Relaxed point defects in Y2Pt5Ga4 (Pnnm)

Each is one defect in a periodic cell, named by the atoms that it adds and removes. Nearby atoms may have rearranged, and its site needn't be the most stable one. Unless it was free, the lattice is the bulk crystal's, which may come from another functional.

One interstitial He atom (Ga16HePt20Y8), relaxed in r2SCAN with the lattice free:
45
Lattice="0.0014 7.5565 4.3596 -0.0028 -15.1129 0 12.3656 7.5588 0" pbc="T T T"
Ga 7.209 -1.23 2.142
Ga 5.118 1.197 2.141
Pt 1.517 -8.85 2.166
Ga 5.117 -6.36 2.191
Ga 0.959 -6.293 2.167
Pt 7.675 -6.28 2.176
Y 3.01 -3.828 2.165
Pt 6.161 -3.794 2.166
Y 9.312 -3.76 2.167
Pt 1.518 -1.294 2.167
Pt 4.649 -1.309 2.158
Ga 11.362 -1.293 2.166
Ga 0.961 1.263 2.166
Pt 7.677 1.277 2.157
Pt 10.805 1.263 2.167
Y 3.012 3.728 2.168
Pt 6.163 3.762 2.166
Y 9.313 3.797 2.166
Pt 4.65 6.248 2.175
Ga 7.21 6.327 2.191
Ga 11.364 6.263 2.167
Pt 10.806 8.82 2.166
Pt 1.482 -5.079 4.346
Ga 1.017 -2.589 4.346
Ga 5.166 -2.544 4.346
Pt 7.703 -2.527 4.346
Y 3.113 -0.048 4.346
He 6.164 -0.014 4.346
Y 9.211 0.017 4.346
Pt 12.344 -0.013 4.346
Pt 1.485 2.477 4.346
Pt 4.621 2.495 4.346
Ga 7.16 2.512 4.346
Ga 11.306 2.558 4.346
Ga 1.014 4.968 4.346
Ga 5.186 5.044 4.346
Pt 7.709 5.039 4.346
Pt 10.842 5.048 4.346
Y 3.116 7.504 4.346
Pt 12.345 7.541 4.346
Y 9.211 7.577 4.346
Pt 4.616 10.041 4.346
Ga 7.138 10.037 4.346
Ga 11.31 10.114 4.346
Pt 10.84 12.606 4.346
